Relaxed structures: amorphous SiO2/HfO2 with an oxide layer of 75% Sc and 25% Te

Each slab has the added oxide between SiO2 below and HfO2 above. Learned potentials melted, quenched and relaxed it. DFT then relaxed only its middle, for up to 12 steps.

A slab (Hf24O109Sc6Si24Te2), relaxed in r2SCAN:
165
Lattice="10.5 0 0 0 10.5 0 0 0 29" pbc="T T F"
O 6.931 1.698 5.221
O 7.755 9.486 5.445
O 6.355 4.455 5.451
O 8.863 3.273 5.57
O 6.727 7.056 5.72
O 9.401 7.14 5.808
Si 7.271 3.165 5.865
Si 6.895 0.259 6.023
O 5.298 10.439 6.025
O 0.881 2.665 6.058
O 4.234 6.1 6.135
Si 8.002 7.991 6.107
Si 5.842 5.8 6.266
O 1.516 6.285 6.274
O 3.029 1.208 6.643
Si 10.006 3.238 6.707
O 3.01 3.944 6.665
Si 10.464 6.344 6.814
Si 2.876 5.554 6.859
Si 2.219 2.569 6.977
Si 4.367 0.51 7.228
O 10.113 4.796 7.153
O 7.133 3.147 7.478
O 7.339 0.576 7.581
O 8.03 8.326 7.691
O 6.109 5.636 7.853
O 9.803 2.257 8.026
O 5.075 1.674 8.131
O 10.271 7.116 8.238
O 4.183 9.731 8.19
Si 6.678 1.872 8.348
O 2.779 5.827 8.459
O 1.797 2.549 8.557
Si 8.895 7.682 8.896
O 5.83 8.065 9.104
Si 6.254 6.52 9.205
Si 0.362 2.167 9.28
O 7.859 6.595 9.603
Si 4.866 9.246 9.575
O 0.334 0.64 9.841
O 9.26 8.938 9.796
O 7.086 2.017 9.885
Si 3.479 5.507 9.931
O 5.083 5.866 10.133
O 3.421 3.952 10.391
O 5.733 10.351 10.396
O 10.462 3.196 10.511
O 3.744 8.749 10.576
Si 10.424 9.74 10.552
O 1.158 8.736 10.71
O 2.566 6.432 10.892
Si 6.29 1.211 11.055
Si 2.497 8.012 11.264
O 5.099 2.155 11.596
Si 3.735 3.085 11.736
Si 9.903 3.392 12.036
O 9.692 9.998 11.965
O 8.409 4.035 12.107
O 7.411 0.918 12.206
O 2.513 2.174 12.184
O 9.938 1.887 12.711
Si 8.909 0.604 12.833
O 2.584 8.147 12.836
O 4.08 4.19 12.903
O 0.311 4.243 13.074
Te 7.056 3.804 13.531
Sc 1.563 1.762 13.866
O 1.349 10.349 14.124
Te 0.012 8.185 14.18
O 8.741 7.716 14.282
O 5.573 7.916 14.255
O 8.784 10.479 14.296
Sc 3.627 7.892 14.416
O 8.101 2.659 14.514
Si 3.744 4.392 14.49
Si 0.707 4.808 14.58
O 7.183 5.299 14.596
O 0.878 6.415 14.553
O 2.162 3.992 14.703
Sc 7.179 8.985 14.763
O 3.95 5.943 14.902
O 3.173 1.286 15.268
O 4.79 3.526 15.353
O 6.558 0.239 15.529
Sc 5.871 6.391 15.683
O 0.366 1.635 15.764
O 10.338 4.296 15.821
Sc 5.133 1.55 15.899
Sc 8.348 1.276 15.969
O 0.272 8.745 15.995
Hf 1.812 0.039 16.051
O 3.265 8.915 16.084
O 6.969 7.87 16.38
O 6.859 2.422 16.924
Hf 0.319 3.042 17.33
O 4.854 6.59 17.626
O 2.034 4.217 17.702
O 8.742 9.726 17.721
O 4.629 1.345 17.814
O 9.172 1.907 17.811
O 1.847 1.657 17.865
O 1.703 7.056 17.927
O 1.69 9.601 17.924
O 8.874 7.096 18.023
Hf 0.014 8.327 18.108
Hf 3.445 8.309 18.085
O 5.31 9.175 18.134
Hf 7.207 8.426 18.269
Hf 3.459 2.995 18.414
Si 6.806 3.075 18.385
O 5.348 3.859 18.468
O 7.711 4.356 18.733
O 10.433 4.538 19
Hf 1.687 5.608 19.31
Hf 5.178 0.248 19.439
Hf 8.871 0.578 19.356
Hf 5.075 5.731 19.413
Hf 1.66 0.427 19.519
Hf 8.894 5.733 19.457
O 6.906 1.978 19.637
O 10.419 9.722 19.628
O 3.419 9.732 19.655
O 7.105 9.94 19.696
O 3.397 4.534 19.784
O 6.9 6.92 19.791
O 3.539 7.048 19.846
O 0.073 7.006 19.915
O 0.057 1.747 19.97
O 3.421 1.776 19.989
O 1.737 0.644 21.559
O 5.24 0.645 21.559
O 8.735 0.639 21.556
O 1.731 5.893 21.557
O 5.238 5.896 21.554
O 8.74 5.889 21.555
O 1.738 3.17 21.748
O 5.237 3.171 21.745
O 1.737 8.42 21.748
O 5.237 8.422 21.746
O 8.739 8.416 21.748
O 8.737 3.165 21.751
Hf 3.487 2.054 22.04
Hf 6.986 2.052 22.041
Hf 10.488 2.051 22.04
Hf 3.486 7.305 22.038
Hf 6.986 7.303 22.036
Hf 10.487 7.3 22.041
Hf 1.737 4.637 23.139
Hf 5.237 4.638 23.136
Hf 8.737 4.636 23.14
Hf 1.738 9.887 23.141
Hf 5.238 9.888 23.139
Hf 8.737 9.885 23.139
O 3.487 0.679 23.511
O 6.988 0.679 23.515
O 10.485 0.677 23.511
O 3.485 5.929 23.507
O 6.987 5.93 23.507
O 10.484 5.927 23.516
O 3.488 3.488 23.566
O 6.984 3.489 23.566
O 10.488 3.486 23.566
O 3.488 8.737 23.567
O 6.986 8.737 23.563
O 10.488 8.736 23.567

A slab (Hf24O109Sc6Si24Te2), relaxed in r2SCAN:
165
Lattice="10.5 0 0 0 10.5 0 0 0 29" pbc="T T F"
O 0.493 5.216 5.105
O 2.573 7.153 5.293
O 10.473 7.84 5.548
O 10.097 2.412 5.708
Si 1.056 6.641 5.73
O 5.292 7.533 5.812
O 3.752 9.564 5.845
O 7.954 8.522 5.958
Si 0.107 3.94 6.097
Si 3.743 7.962 6.145
O 7.368 5.939 6.172
O 5.491 1.182 6.311
Si 6.806 7.455 6.428
O 10.063 10.273 6.435
Si 9.496 8.738 6.5
O 2.925 1.389 6.584
Si 4.159 0.345 6.737
O 8.011 1.134 6.845
Si 9.605 1.288 6.816
O 1.523 3.655 6.801
O 6.892 3.44 6.965
O 9.396 4.462 7.034
Si 6.64 1.864 7.242
Si 7.82 4.749 7.198
O 1.114 6.364 7.322
Si 2.595 2.684 7.474
O 3.295 7.754 7.709
O 3.906 3.559 7.793
O 6.683 7.696 8.04
O 9.544 8.254 8.061
O 10.08 1.79 8.31
O 5.128 5.672 8.261
O 4.412 10.347 8.273
Si 2.109 6.927 8.454
O 7.615 5.301 8.716
O 6.284 1.548 8.808
O 2.072 2.208 8.91
Si 4.027 4.717 8.914
Si 6.416 6.373 8.924
O 2.704 5.617 9.2
Si 5.269 0.494 9.498
Si 0.561 2.246 9.517
O 1.24 7.833 9.473
Si 10.083 7.765 9.514
O 0.185 3.786 9.903
O 9.733 6.245 9.973
O 4.576 4.248 10.354
O 6.204 6.817 10.437
O 6.092 9.878 10.354
O 4.328 1.273 10.547
O 9.569 8.767 10.648
O 0.47 1.291 10.78
Si 10.019 4.904 10.847
O 3.835 7.584 11.468
O 8.69 4.256 11.576
Si 5.378 7.099 11.782
Si 4.475 4.367 11.966
Si 6.437 9.827 11.951
O 0.513 5.347 12.051
Si 4.363 1.503 12.168
Si 9.277 9.068 12.233
Te 2.197 8.194 12.275
O 8.001 10.115 12.253
O 2.946 4.585 12.366
O 5.036 2.968 12.537
O 5.331 5.653 12.536
O 6.1 8.329 12.522
Sc 0.922 1.097 12.624
O 5.501 0.428 12.678
O 2.869 1.449 12.7
O 0.128 9.736 12.857
O 8.887 7.734 13.016
Te 8.416 3.205 13.205
Si 1.686 5.19 13.155
O 10.026 2.33 13.365
O 2.05 6.795 13.525
O 2.817 9.422 13.533
O 8.81 4.594 14.344
O 1.354 4.401 14.476
Sc 8.591 6.557 14.545
O 4.613 8.284 15.04
Si 3.647 9.551 14.997
O 4.442 0.439 15.146
O 10.225 6.761 15.526
O 7.256 2.465 16.014
O 7.406 6.686 16.144
Sc 0.608 5.051 16.181
O 2.462 9.528 16.15
Hf 5.973 1.077 16.33
Sc 0.908 8.099 16.413
Sc 5.997 8.077 16.406
O 6.97 9.853 16.359
O 2.02 6.449 16.556
O 9.502 4.713 17.601
O 9.743 8.483 17.715
O 4.346 1.288 17.809
O 9.425 1.034 17.912
O 4.394 7.997 17.858
Sc 8.166 2.85 17.97
O 1.553 4.338 17.96
O 1.766 1.169 18.128
O 4.095 4.593 18.087
O 6.929 4.595 18.103
Hf 8.088 6.21 18.131
O 6.906 1.122 18.185
O 7.067 8.081 18.258
O 1.79 8.227 18.289
Hf 8.234 9.923 18.311
Hf 2.913 9.969 18.31
Hf 3.003 6.344 18.357
Hf 2.961 2.872 18.494
Hf 0.212 1.168 19.528
Hf 0.215 4.605 19.51
O 9.639 6.431 19.528
O 9.618 2.934 19.592
Hf 5.575 4.598 19.612
Hf 5.572 8.097 19.637
Hf 0.232 8.196 19.601
Hf 5.568 1.177 19.672
O 4.394 9.893 19.661
O 4.33 2.835 19.931
O 1.677 6.268 19.948
O 4.429 6.402 19.866
O 9.597 9.88 19.877
O 6.855 2.871 20.044
O 6.941 6.311 20.009
O 6.917 9.899 20.037
O 1.66 9.951 20.013
O 1.641 2.897 20.059
O 0.501 1.124 21.702
O 5.751 1.127 21.706
O 0.503 4.625 21.698
O 5.751 4.631 21.708
O 0.5 8.124 21.699
O 5.75 8.127 21.709
O 3.031 1.123 21.905
O 8.281 1.123 21.892
O 3.032 4.622 21.902
O 8.281 4.623 21.893
O 3.031 8.125 21.904
O 8.278 8.121 21.9
Hf 1.918 2.873 22.187
Hf 7.166 2.873 22.183
Hf 1.919 6.373 22.184
Hf 7.164 6.371 22.191
Hf 1.917 9.873 22.187
Hf 7.166 9.873 22.186
Hf 4.505 1.123 23.293
Hf 9.752 1.121 23.284
Hf 4.503 4.623 23.294
Hf 9.754 4.621 23.283
Hf 4.503 8.123 23.295
Hf 9.755 8.12 23.285
O 0.549 2.876 23.658
O 3.358 2.874 23.719
O 5.801 2.877 23.66
O 8.608 2.871 23.707
O 0.55 6.371 23.655
O 3.358 6.374 23.714
O 5.801 6.374 23.67
O 8.608 6.369 23.713
O 0.55 9.87 23.658
O 3.359 9.874 23.718
O 5.803 9.876 23.664
O 8.609 9.874 23.707

A slab (Hf24O109Sc6Si24Te2), relaxed in r2SCAN:
165
Lattice="10.5 0 0 0 10.5 0 0 0 29" pbc="T T F"
O 1.396 0.926 5.263
O 4.021 1.155 5.305
O 2.792 8.955 5.31
O 6.609 2.054 5.459
O 0.823 3.657 5.569
Si 2.76 0.124 5.723
O 9.337 1.757 5.71
O 4.731 3.863 5.833
O 4.261 6.503 5.76
Si 0.438 2.083 5.953
Si 5.057 2.26 5.991
Si 2.963 7.455 6.141
O 1.676 6.366 6.158
O 9.622 5.495 6.37
Si 7.914 2.068 6.464
Si 0.707 5.04 6.507
Si 5.08 5.308 6.558
O 6.716 5.609 6.571
Si 8.201 5.135 7.14
O 8.079 3.522 7.168
O 2.84 0.066 7.343
O 0.707 1.94 7.535
O 5.08 1.998 7.604
O 3.342 8.028 7.618
O 7.493 1.018 7.654
O 5.368 9.921 7.917
O 1.086 4.467 8.019
O 4.499 5.243 8.088
Si 3.788 9.513 8.111
Si 6.01 0.874 8.333
O 8.447 5.785 8.597
Si 0.792 3.009 8.738
O 9.864 2.672 9.439
Si 5.012 5.313 9.629
O 7.929 8.245 9.585
O 6.231 6.351 9.719
O 3.369 9.526 9.667
Si 7.779 6.648 9.77
O 8.753 0.286 9.851
O 5.889 1.191 9.908
O 1.795 3.138 10.049
O 5.542 3.846 10.161
Si 9.114 1.73 10.496
O 3.938 6.011 10.554
Si 8.627 9.334 10.56
O 10.138 8.699 10.72
Si 6.19 2.518 10.808
O 7.804 2.583 10.948
O 8.411 6.123 11.172
Si 2.965 9.481 11.202
O 2.014 0.266 11.448
O 10.431 4.378 11.417
Si 1.467 3.814 11.524
O 1.942 8.208 11.699
O 9.979 1.359 11.833
O 4.285 9.071 12.036
O 7.931 9.484 11.984
Si 9.546 5.51 12.125
Si 0.315 8.258 12.1
O 2.274 4.998 12.219
Sc 3.245 6.606 12.21
O 5.591 2.289 12.301
O 10.487 6.756 12.615
O 1.679 2.664 12.659
Te 0.976 0.94 12.948
O 10.418 9.27 13.285
O 8.923 4.889 13.477
Si 5.982 1.991 13.837
Sc 8.395 9.766 13.875
O 3.279 0.042 13.95
Hf 4.856 9.045 13.973
O 6.639 0.516 14.132
O 3.805 7.348 14.09
O 6.788 8.236 14.179
O 7.203 2.969 14.372
Si 7.872 4.425 14.621
O 9.581 1.327 14.732
O 6.709 5.555 14.701
O 4.786 2.2 14.88
Si 6.864 7.064 15.355
Te 3.353 0.861 15.683
O 4.557 9.782 15.875
O 8.397 9.832 15.941
O 1.232 0.302 16.004
Si 0.129 1.54 15.98
O 8.761 4.343 15.963
O 1.712 5.583 16.025
Sc 3.504 6.614 16.047
O 8.382 7.133 15.989
Sc 7.672 1.183 16.13
O 1.053 2.885 16.06
Sc 10.262 5.912 16.084
O 5.508 7.304 16.213
O 9.515 1.776 17.23
O 0.081 7.447 17.385
O 6.484 0.231 17.525
O 3.236 7.878 17.548
Hf 8.866 8.666 17.525
O 6.866 2.689 17.555
Hf 1.86 3.969 17.583
O 3.723 5.248 17.596
O 3.527 2.764 17.733
O 10.362 4.848 17.838
O 6.877 5.199 17.942
Hf 5.134 9.148 17.929
O 3.318 10.473 17.897
Hf 8.507 3.875 18.098
O 6.967 8.275 18.073
O 10.327 9.942 18.076
Hf 5.221 3.851 18.23
Sc 1.643 9.139 18.181
O 1.339 2.352 18.905
Hf 10.202 1.053 19.279
Hf 6.832 1.163 19.304
Hf 3.216 1.365 19.306
Hf 10.491 6.385 19.306
Hf 3.369 6.523 19.299
Hf 6.939 6.661 19.344
O 8.852 7.54 19.347
O 5.053 7.619 19.399
O 8.597 2.421 19.494
O 1.786 5.048 19.55
O 5.144 2.386 19.591
O 1.623 7.63 19.567
O 5.172 10.299 19.718
O 8.46 10.387 19.739
O 5.057 5.101 19.798
O 8.658 5.099 19.764
O 1.621 10.467 19.807
O 3.369 1.002 21.409
O 6.859 1.002 21.41
O 10.359 1.002 21.407
O 3.367 6.25 21.408
O 6.861 6.252 21.408
O 10.364 6.253 21.407
O 3.366 3.72 21.598
O 6.868 3.722 21.6
O 10.364 3.722 21.596
O 3.363 8.972 21.608
O 6.858 8.971 21.609
O 10.36 8.973 21.61
Hf 1.615 4.836 21.885
Hf 5.116 4.838 21.885
Hf 8.615 4.836 21.887
Hf 1.611 10.084 21.892
Hf 5.111 10.088 21.897
Hf 8.608 10.085 21.894
Hf 3.363 2.249 22.992
Hf 10.362 2.249 22.99
Hf 6.863 2.25 22.994
Hf 3.362 7.496 22.997
Hf 6.858 7.496 22.998
Hf 10.36 7.495 22.997
O 1.612 0.95 23.363
O 5.112 0.954 23.373
O 8.609 0.95 23.366
O 1.612 3.392 23.41
O 5.114 3.396 23.411
O 8.616 3.394 23.416
O 1.611 6.197 23.363
O 5.112 6.199 23.367
O 8.612 6.198 23.365
O 1.611 8.639 23.419
O 5.109 8.643 23.425
O 8.607 8.64 23.421

A slab (Hf24O109Sc6Si24Te2), relaxed in r2SCAN:
165
Lattice="10.5 0 0 0 10.5 0 0 0 29" pbc="T T F"
O 1.267 0.123 5.252
O 6.557 0.323 5.446
O 2.345 2.781 5.424
O 0.49 7.967 5.356
O 9.202 10.196 5.493
O 3.813 0.568 5.564
O 9.549 5.747 5.745
Si 0.176 9.542 5.824
Si 2.338 1.19 5.881
O 1.743 5.409 5.909
O 5.148 8.707 5.853
O 7.135 4.186 6.07
O 4.388 4.452 6.137
Si 0.481 6.482 6.142
Si 5.132 10.328 6.109
O 7.004 6.656 6.165
Si 2.765 4.144 6.279
Si 8.097 5.47 6.445
Si 7.849 10.387 6.377
Si 6.256 7.944 6.784
Si 5.749 4.013 6.96
O 7.51 8.94 7.048
O 0.181 9.492 7.438
O 1.971 1.234 7.465
O 5.652 2.505 7.514
O 7.8 0.941 7.639
O 5.297 0.058 7.735
O 0.517 6.892 7.716
O 2.685 3.723 7.849
O 8.501 5.274 8.021
O 5.387 7.601 8.115
Si 6.307 1.23 8.286
O 5.978 4.854 8.351
Si 0.326 8.301 8.506
Si 2.272 2.344 8.595
Si 7.325 5.34 9.179
O 1.834 8.361 9.209
O 3.025 1.3 9.641
O 1.02 2.823 9.563
Si 5.7 7.847 9.667
O 9.717 8.475 9.672
O 6.486 1.315 9.866
O 6.833 6.721 9.901
O 6.281 9.248 10.161
O 0.515 0.096 10.33
O 4.274 7.633 10.373
O 8.017 4.733 10.527
Si 2.752 8.15 10.513
Si 2.06 0.491 10.739
Si 6.792 0.084 10.905
Si 9.829 9.593 10.904
O 8.399 10.38 11.139
Si 1.098 2.978 11.188
O 2.808 9.629 11.233
O 1.917 4.341 11.432
O 2.151 6.931 11.405
O 1.839 1.673 11.827
Si 7.929 5.682 11.89
O 10.233 3.064 12.009
O 8.412 7.201 11.993
O 5.846 0.412 12.185
Si 2.409 5.584 12.295
O 10.384 8.956 12.284
O 5.449 2.992 12.485
O 6.475 5.41 12.514
O 3.896 5.192 12.815
O 9.142 5.168 12.942
Sc 10.06 7.195 13.122
Si 5.175 1.535 13.188
Si 5.337 4.473 13.158
Si 9.7 3.693 13.407
O 1.459 6.001 13.551
O 3.657 1.589 13.701
O 8.434 2.788 13.772
Te 3.705 7.858 14.168
O 5.202 6.875 14.493
O 6.071 1.311 14.564
O 0.244 3.93 14.617
O 5.722 4.2 14.73
O 4.39 9.475 14.712
Te 9.909 10.4 15.15
O 10.299 7.19 15.183
Sc 2.594 2.159 15.251
Hf 7.261 2.816 15.324
O 0.948 0.864 15.427
Hf 1.182 5.534 15.599
O 2.721 7.343 15.719
O 7.576 7.607 15.676
O 8.567 1.077 15.783
O 2.656 4.136 15.804
Sc 6.379 6.045 15.886
O 7.952 4.534 15.986
Sc 5.478 10.404 16.012
O 4.045 1.332 16.431
Hf 9.087 7.38 16.826
O 9.686 9.534 16.872
O 10.154 5.53 17.196
O 4.894 6.3 17.353
O 6.935 9.968 17.443
O 7.115 2.462 17.478
O 4.468 9.384 17.539
O 2.076 5.953 17.656
O 2.092 2.351 17.756
O 9.671 2.501 17.767
O 7.573 6.117 17.832
O 1.97 9.386 17.759
Hf 8.431 0.792 17.946
Sc 3.157 4.186 17.854
Hf 3.32 7.669 17.891
Hf 8.542 4.22 17.977
Hf 3.166 0.549 18.077
O 10.018 7.678 18.78
O 4.823 4.14 18.873
Hf 6.004 6.094 19.14
O 9.983 0.5 19.207
Hf 0.626 2.46 19.192
Hf 0.657 5.921 19.167
Hf 0.608 9.332 19.221
Hf 5.915 9.441 19.176
O 4.731 0.805 19.25
Sc 5.929 2.519 19.276
O 4.65 7.711 19.425
O 9.973 4.305 19.474
O 1.978 4.208 19.597
O 7.263 4.229 19.617
O 1.973 7.644 19.646
O 1.918 0.702 19.708
O 7.294 0.73 19.654
O 7.145 7.851 19.668
O 0.816 2.478 21.305
O 6.062 2.484 21.31
O 0.808 5.982 21.308
O 6.06 5.978 21.295
O 0.809 9.473 21.31
O 6.063 9.474 21.303
O 3.34 2.476 21.503
O 8.589 2.481 21.498
O 3.334 5.978 21.497
O 8.587 5.981 21.507
O 3.337 9.476 21.498
O 8.588 9.482 21.511
Hf 2.225 0.727 21.789
Hf 7.476 0.731 21.794
Hf 2.224 4.227 21.788
Hf 7.473 4.231 21.788
Hf 2.219 7.727 21.792
Hf 7.475 7.729 21.788
Hf 4.808 2.478 22.893
Hf 10.06 2.48 22.887
Hf 4.81 5.977 22.88
Hf 10.058 5.979 22.895
Hf 4.808 9.475 22.886
Hf 10.06 9.479 22.897
O 0.853 0.729 23.26
O 3.662 0.726 23.316
O 6.102 0.727 23.261
O 8.913 0.736 23.322
O 0.853 4.231 23.26
O 3.662 4.229 23.314
O 6.102 4.234 23.26
O 8.911 4.228 23.317
O 0.852 7.73 23.27
O 3.661 7.727 23.312
O 6.101 7.724 23.256
O 8.91 7.73 23.322

A slab (Hf24O109Sc6Si24Te2), relaxed in r2SCAN:
165
Lattice="10.5 0 0 0 10.5 0 0 0 29" pbc="T T F"
O 7.506 3.908 5.087
O 5.923 6.235 5.277
O 10.264 2.8 5.364
Si 6.281 4.722 5.848
Si 8.931 3.667 5.873
O 4.933 3.802 5.92
O 3.517 6.931 5.905
O 5.306 8.948 5.918
O 1.143 0.468 5.994
O 2.437 2.69 6.001
Si 5.055 7.336 6.142
O 4.754 1.205 6.212
O 9.44 5.187 6.183
Si 0.943 2.064 6.279
O 1.452 8.335 6.4
Si 3.985 2.627 6.549
O 1.377 5.684 6.725
Si 2.263 7.018 6.909
Si 4.836 10.209 6.877
Si 1.723 9.815 6.979
O 8.547 2.899 7.256
O 6.855 5.044 7.337
O 3.308 9.922 7.304
Si 10.419 5.594 7.404
O 5.298 7.05 7.729
O 0.447 2.175 7.849
O 3.798 2.827 8.153
O 10.167 6.987 8.181
O 5.816 10.239 8.183
Si 6.586 6.3 8.322
Si 9.658 3 8.434
O 7.691 7.498 8.386
O 1.031 9.946 8.401
O 2.628 7.058 8.489
O 10.247 4.505 8.586
Si 9.046 7.58 9.224
O 9.448 9.091 9.591
Si 4.015 2.368 9.685
Si 5.77 0.009 9.782
O 9.228 2.402 9.85
Si 0.475 9.519 9.8
O 5.41 1.602 9.917
O 6.42 5.819 9.861
Si 2.308 7.058 10.066
O 2.958 1.242 10.239
O 1.755 5.582 10.4
O 1.21 8.218 10.446
O 3.807 3.74 10.522
O 7.179 10.26 10.504
O 8.765 6.802 10.623
O 4.776 9.505 10.561
O 1.309 3.035 10.768
O 0.656 0.235 10.875
O 3.545 7.334 11.046
Si 2.355 4.249 11.086
O 8.189 4.374 11.12
Si 7.537 5.807 11.05
Si 1.672 1.505 11.19
Si 8.782 2.918 11.347
O 7.594 1.955 11.811
Si 4.168 8.643 11.803
Si 7.623 0.349 11.948
O 9.014 10.208 12.355
O 9.873 2.916 12.508
O 6.928 6.126 12.503
O 2.546 4.493 12.643
O 3.117 9.566 12.588
O 1.808 1.395 12.806
O 5.228 8.004 12.872
Sc 0.253 9.765 12.978
O 6.489 0.133 13.098
Si 5.895 6.722 13.603
O 10.176 7.955 13.655
Sc 3.417 0.578 13.938
Te 0.193 6.11 13.856
Sc 0.126 2.362 14.197
O 4.782 5.65 14.187
Hf 3.054 4.467 14.545
O 0.016 0.348 14.574
Si 6.628 0.105 14.727
O 1.824 6.488 14.77
O 1.077 4.045 14.936
O 3.517 2.524 14.953
O 6.679 7.005 15.021
O 5.079 10.148 15.055
O 9.42 6.02 15.231
O 7.76 9.546 15.166
O 2.508 10.068 15.297
O 6.832 1.535 15.437
O 9.382 2.74 15.702
Hf 8.643 7.896 15.749
Sc 5.215 5.991 16.293
O 0.018 8.443 16.325
Hf 0.61 10.493 16.44
O 3.695 4.619 16.54
O 3.804 7.532 16.48
O 1.43 1.862 16.599
Hf 3.978 9.514 16.612
Hf 7.647 2.787 16.765
Sc 1.697 7.335 16.764
Sc 0.338 3.776 16.877
Hf 3.289 2.607 17.143
O 6.229 4.224 17.12
O 0.997 5.67 17.445
O 9.498 0.242 17.545
O 4.272 0.833 17.511
O 7.915 7.798 17.622
O 8.978 4.172 17.721
O 2.095 9.585 17.678
O 5.579 9.281 18.134
O 1.996 3.56 18.338
O 5.603 6.491 18.313
O 7.318 1.824 18.523
O 4.701 2.67 18.994
O 2.111 7.381 19.008
Te 6.638 7.952 18.991
Hf 5.469 4.495 19.105
Hf 5.401 0.772 19.301
Hf 1.893 5.368 19.287
Hf 9.005 0.57 19.391
O 9.939 2.257 19.517
Hf 9.045 3.937 19.636
Hf 1.994 9.218 19.642
O 7.175 4.618 20.049
O 3.759 5.039 19.987
O 0.177 9.948 20.02
O 3.739 10.16 20.03
O 7.157 10.222 20.002
O 0.119 5.001 20.083
O 1.942 1.052 21.715
O 5.443 1.056 21.715
O 8.943 1.051 21.717
O 1.941 6.299 21.7
O 5.439 6.303 21.699
O 8.945 6.3 21.703
O 1.942 3.77 21.9
O 5.444 3.774 21.902
O 8.946 3.77 21.898
O 1.941 9.024 21.907
O 5.444 9.028 21.91
O 8.941 9.024 21.907
Hf 0.194 4.886 22.181
Hf 3.692 4.886 22.181
Hf 7.196 4.886 22.179
Hf 0.192 10.138 22.198
Hf 3.692 10.138 22.198
Hf 7.194 10.14 22.2
Hf 1.943 2.301 23.298
Hf 5.444 2.304 23.297
Hf 8.945 2.304 23.297
Hf 1.941 7.545 23.289
Hf 5.442 7.546 23.289
Hf 8.942 7.548 23.29
O 0.196 1.005 23.674
O 3.694 1.004 23.673
O 7.194 1.006 23.674
O 0.193 3.448 23.716
O 3.692 3.447 23.714
O 7.196 3.449 23.712
O 0.195 6.25 23.658
O 3.691 6.249 23.657
O 7.191 6.251 23.652
O 0.19 8.692 23.72
O 3.69 8.69 23.718
O 7.193 8.692 23.722
